Relaxed crystal structures

SrWS4 (I-42m), relaxed in r2SCAN+rVV10:
{"group": "I-42m", "cell": {"a": 6.559, "c": 7.686}, "sites": [["W", "2a", 0, 0, 0], ["Sr", "2b", 0, 0, 0.5], ["S", "8i", 0.1914, 0.1914, 0.1673]]}

BaWS4 (I-4), relaxed in r2SCAN+rVV10:
{"group": "I-4", "cell": {"a": 7.733, "c": 5.164}, "sites": [["Ba", "2a", 0, 0, 0], ["W", "2c", 0, 0.5, 0.25], ["S", "8g", 0.2065, 0.3898, 0.0124]]}

Ba2WS4Cl2 (C2), relaxed in r2SCAN+rVV10:
{"group": "C2", "cell": {"a": 19.788, "b": 5.26, "c": 5.299, "beta": 92.59}, "sites": [["W", "2a", 0, 0, 0], ["S", "4c", 0.0672, 0.2522, 0.2255], ["S", "4c", 0.0614, 0.7769, 0.7494], ["Ba", "4c", 0.1611, 0.277, 0.7411], ["Cl", "4c", 0.2509, 0.2806, 0.2529]]}

ZnWS4 (I-4), relaxed in r2SCAN+rVV10:
{"group": "I-4", "cell": {"a": 5.344, "c": 10.015}, "sites": [["Zn", "2a", 0, 0, 0], ["W", "2c", 0, 0.5, 0.25], ["S", "8g", 0.2492, 0.2666, 0.1276]]}

RaWS4 (I-4), relaxed in r2SCAN+rVV10:
{"group": "I-4", "cell": {"a": 7.843, "c": 5.207}, "sites": [["Ra", "2a", 0, 0, 0], ["W", "2c", 0, 0.5, 0.25], ["S", "8g", 0.2045, 0.3931, 0.0138]]}

RaWOS3 (P1), relaxed in r2SCAN+rVV10:
{"group": "P1", "cell": {"a": 6.269, "b": 6.34, "c": 5.987, "alpha": 108.78, "beta": 93.03, "gamma": 130.85}, "sites": [["Ra", "1a", 0.059, 0.072, 0.053], ["W", "1a", 0.8156, 0.2743, 0.5718], ["S", "1a", 0.4622, 0.2542, 0.6449], ["S", "1a", 0.6925, 0.829, 0.4643], ["S", "1a", 0.232, 0.6481, 0.9137], ["O", "1a", 0.895, 0.3604, 0.3226]]}

WS2Cl2 (C2/m), relaxed in r2SCAN+rVV10:
{"group": "C2/m", "cell": {"a": 7.141, "b": 10.626, "c": 7.056, "beta": 119.8}, "sites": [["W", "4g", 0, 0.1302, 0], ["S", "4i", 0.3191, 0, 0.1783], ["S", "4i", 0.129, 0, 0.3195], ["Cl", "8j", 0.2232, 0.2955, 0.2285]]}

TaS2Cl2 (C2/m), relaxed in r2SCAN+rVV10:
{"group": "C2/m", "cell": {"a": 6.219, "b": 11.085, "c": 6.654, "beta": 110.47}, "sites": [["Ta", "4g", 0, 0.1282, 0], ["S", "4i", 0.3468, 0, 0.1401], ["S", "4i", 0.15, 0, 0.3266], ["Cl", "8j", 0.2774, 0.2909, 0.2299]]}
